Relaxed structures: Os(0001) on SrHfO3(001) (orthorhombic perovskite structure)

The metal film is strained to fit the substrate, and the learned potential PET-MAD placed it. DFT then relaxed the substrate's upper half and the film's two nearest planes, with the rest of the film rigid.

The strained film alone (80 Os atoms), relaxed in r2SCAN+rVV10:
80
Lattice="5.781 8.1393 0 -11.5621 8.1393 0 0 0 29.7591" pbc="T T F"
Os 0.221 0.978 17.888
Os -2.09 2.596 17.888
Os 0.449 3.738 17.887
Os -4.405 4.234 17.888
Os 3.108 5.044 17.887
Os -1.868 5.379 17.887
Os -6.714 5.858 17.888
Os 0.8 6.671 17.887
Os -4.179 6.997 17.886
Os -9.029 7.489 17.887
Os 3.339 7.814 17.887
Os -1.511 8.3 17.886
Os -6.489 8.631 17.886
Os 1.026 9.442 17.885
Os -3.828 9.93 17.887
Os -8.807 10.256 17.888
Os -1.284 11.075 17.885
Os -6.138 11.557 17.887
Os -3.598 12.697 17.886
Os -5.912 14.33 17.885
Os -1.452 1.064 19.9
Os 1.155 2.294 19.915
Os -3.763 2.691 19.899
Os -1.157 3.924 19.914
Os -6.076 4.319 19.9
Os 1.439 5.132 19.899
Os -3.469 5.551 19.913
Os -8.389 5.947 19.899
Os 4.046 6.363 19.912
Os -0.872 6.762 19.899
Os -5.782 7.179 19.913
Os -10.7 7.575 19.899
Os 1.734 7.991 19.912
Os -3.185 8.389 19.899
Os -8.094 8.806 19.913
Os -0.578 9.621 19.912
Os -5.498 10.017 19.899
Os -2.89 11.248 19.912
Os -7.81 11.645 19.899
Os -5.203 12.877 19.912
Os 0.193 0.94 21.992
Os -2.12 2.568 21.992
Os 0.482 3.789 21.992
Os -4.432 4.196 21.992
Os 3.083 5.01 21.992
Os -1.831 5.417 21.992
Os -6.745 5.824 21.992
Os 0.771 6.638 21.992
Os -4.143 7.045 21.992
Os -9.057 7.452 21.992
Os 3.372 7.859 21.992
Os -1.542 8.265 21.992
Os -6.456 8.672 21.992
Os 1.06 9.486 21.992
Os -3.854 9.893 21.992
Os -8.768 10.3 21.992
Os -1.253 11.114 21.992
Os -6.166 11.521 21.992
Os -3.565 12.742 21.992
Os -5.877 14.37 21.992
Os -1.445 1.076 24.148
Os 1.156 2.297 24.148
Os -3.758 2.704 24.148
Os -1.156 3.925 24.148
Os -6.07 4.332 24.148
Os 1.445 5.145 24.148
Os -3.469 5.552 24.148
Os -8.383 5.959 24.148
Os 4.047 6.366 24.148
Os -0.867 6.773 24.148
Os -5.781 7.18 24.148
Os -10.695 7.587 24.148
Os 1.734 7.994 24.148
Os -3.18 8.401 24.148
Os -8.093 8.808 24.148
Os -0.578 9.622 24.148
Os -5.492 10.029 24.148
Os -2.891 11.25 24.148
Os -7.804 11.657 24.148
Os -5.203 12.878 24.148

The substrate's slab alone (24 Hf, 72 O and 24 Sr atoms), relaxed in r2SCAN+rVV10:
120
Lattice="5.781 8.1393 0 -11.5621 8.1393 0 0 0 29.7591" pbc="T T F"
O -1.899 4.115 5.5
O -7.68 8.093 5.5
O -1.899 8.093 5.5
O 3.882 8.093 5.5
O -7.68 12.255 5.5
O -1.899 12.255 5.5
O 0.201 2.034 6.038
O -5.58 10.174 6.038
O 0.201 10.174 6.038
Sr -8.813 10.174 6.189
Sr -3.032 10.174 6.189
Sr 2.749 10.174 6.189
Sr -3.05 6.104 6.349
Sr 2.731 6.104 6.349
Sr -3.05 14.244 6.349
Hf -0.242 4.021 6.476
O -5.636 6.104 6.472
O 0.145 6.104 6.472
Hf -6.023 8.187 6.476
Hf -0.241 8.187 6.476
Hf 5.54 8.187 6.476
Hf -6.023 12.161 6.476
Hf -0.242 12.161 6.476
O -5.636 14.243 6.472
O -4.126 3.899 7.608
O 1.655 3.899 7.608
O -9.907 8.309 7.608
O -4.126 8.309 7.608
O 1.655 8.309 7.608
O -4.126 12.039 7.608
O -1.138 3.819 8.194
O -6.919 8.389 8.194
O -1.138 8.389 8.194
O 4.643 8.389 8.194
O -6.919 11.959 8.194
O -1.138 11.959 8.194
O -8.516 6.104 8.876
O -2.735 6.104 8.876
O 3.046 6.104 8.876
Sr 0.161 2.034 9.342
Hf -2.946 4.086 9.261
Hf 2.835 4.086 9.261
Sr -5.932 6.104 9.323
Sr -0.151 6.104 9.323
Hf -8.727 8.123 9.261
Hf -2.946 8.123 9.261
Hf 2.835 8.123 9.261
Sr -5.62 10.174 9.342
Sr 0.161 10.174 9.342
Hf -2.946 12.225 9.261
Sr -5.932 14.243 9.323
O -8.773 10.174 9.633
O -2.991 10.174 9.633
O 2.79 10.174 9.633
O -4.524 4.371 10.546
O 1.257 4.371 10.546
O -10.305 7.838 10.546
O -4.524 7.838 10.546
O 1.257 7.838 10.546
O -4.524 12.51 10.546
O -1.643 4.354 10.942
O -7.424 7.855 10.942
O -1.643 7.855 10.942
O 4.138 7.855 10.942
O -7.424 12.493 10.942
O -1.643 12.493 10.942
O -0.089 2.035 11.835
O -5.87 10.174 11.835
O -0.089 10.174 11.835
Sr -2.727 2.035 12.122
Sr -3.042 6.104 12.148
Sr 2.739 6.104 12.148
Sr -8.508 10.174 12.122
Sr -2.727 10.174 12.122
Sr -3.042 14.244 12.148
Hf -0.052 4.083 12.213
Hf -5.833 8.126 12.213
Hf -0.052 8.126 12.213
Hf 5.729 8.126 12.213
Hf -5.833 12.222 12.213
Hf -0.052 12.222 12.213
O -5.627 6.104 12.589
O 0.154 6.104 12.589
O -5.627 14.244 12.589
O -4.02 3.824 13.274
O 1.761 3.824 13.274
O -9.801 8.386 13.274
O -4.02 8.386 13.274
O 1.761 8.386 13.274
O -4.02 11.963 13.274
O -1.222 3.896 13.871
O -7.003 8.313 13.871
O -1.222 8.313 13.871
O 4.559 8.313 13.871
O -7.003 12.035 13.871
O -1.222 12.035 13.871
Hf -3.125 4.021 14.993
Hf 2.656 4.021 14.993
O -8.52 6.104 14.992
O -2.739 6.104 14.992
O 3.042 6.104 14.992
Hf -8.906 8.188 14.992
Hf -3.125 8.188 14.992
Hf 2.656 8.188 14.992
Hf -3.125 12.161 14.993
Sr -5.933 6.104 15.121
Sr -0.152 6.104 15.121
Sr -5.933 14.244 15.121
Sr -0.137 2.035 15.298
Sr -5.918 10.174 15.298
Sr -0.137 10.174 15.298
O -2.686 2.035 15.433
O -8.467 10.174 15.433
O -2.686 10.174 15.433
O -4.78 4.117 15.972
O 1.001 4.117 15.972
O -10.561 8.092 15.972
O -4.78 8.092 15.972
O 1.001 8.092 15.972
O -4.78 12.256 15.972

The strained film alone (80 Os atoms), relaxed in r2SCAN+rVV10:
80
Lattice="5.781 8.1393 0 -11.5621 8.1393 0 0 0 29.7591" pbc="T T F"
Os -0.212 0.421 18.433
Os -2.525 2.049 18.433
Os 0.077 3.27 18.433
Os -4.837 3.677 18.433
Os 2.678 4.491 18.433
Os -2.236 4.898 18.433
Os -7.15 5.305 18.433
Os 0.366 6.118 18.433
Os -4.548 6.525 18.433
Os -9.462 6.932 18.433
Os 2.967 7.339 18.433
Os -1.947 7.746 18.433
Os -6.861 8.153 18.433
Os 0.655 8.967 18.433
Os -4.259 9.374 18.433
Os -9.173 9.781 18.433
Os -1.658 10.595 18.433
Os -6.572 11.002 18.433
Os -3.97 12.223 18.433
Os -6.282 13.851 18.433
Os 0.751 1.775 20.453
Os -1.561 3.403 20.453
Os 1.04 4.624 20.453
Os -3.873 5.031 20.453
Os 3.642 5.845 20.453
Os -1.272 6.252 20.453
Os -6.186 6.659 20.453
Os 1.329 7.473 20.453
Os -3.585 7.88 20.453
Os -8.498 8.287 20.453
Os 3.931 8.694 20.453
Os -0.983 9.101 20.453
Os -5.897 9.508 20.453
Os 1.618 10.321 20.453
Os -3.295 10.729 20.453
Os -8.209 11.136 20.453
Os -0.694 11.95 20.453
Os -5.608 12.357 20.453
Os -3.006 13.577 20.453
Os -5.319 15.205 20.453
Os -0.206 0.43 22.534
Os -2.519 2.058 22.534
Os 0.083 3.278 22.534
Os -4.831 3.685 22.534
Os 2.684 4.499 22.534
Os -2.23 4.906 22.534
Os -7.144 5.313 22.534
Os 0.372 6.127 22.534
Os -4.542 6.534 22.534
Os -9.456 6.941 22.534
Os 2.973 7.348 22.534
Os -1.941 7.755 22.534
Os -6.855 8.162 22.534
Os 0.661 8.976 22.534
Os -4.253 9.383 22.534
Os -9.167 9.79 22.534
Os -1.652 10.604 22.534
Os -6.566 11.011 22.534
Os -3.964 12.232 22.534
Os -6.276 13.86 22.534
Os 0.757 1.786 24.69
Os -1.555 3.414 24.69
Os 1.046 4.635 24.69
Os -3.868 5.042 24.69
Os 3.648 5.856 24.69
Os -1.266 6.263 24.69
Os -6.18 6.67 24.69
Os 1.335 7.484 24.69
Os -3.579 7.891 24.69
Os -8.493 8.298 24.69
Os 3.937 8.705 24.69
Os -0.977 9.112 24.69
Os -5.891 9.519 24.69
Os 1.624 10.333 24.69
Os -3.29 10.74 24.69
Os -8.203 11.147 24.69
Os -0.688 11.96 24.69
Os -5.602 12.367 24.69
Os -3 13.588 24.69
Os -5.313 15.216 24.69
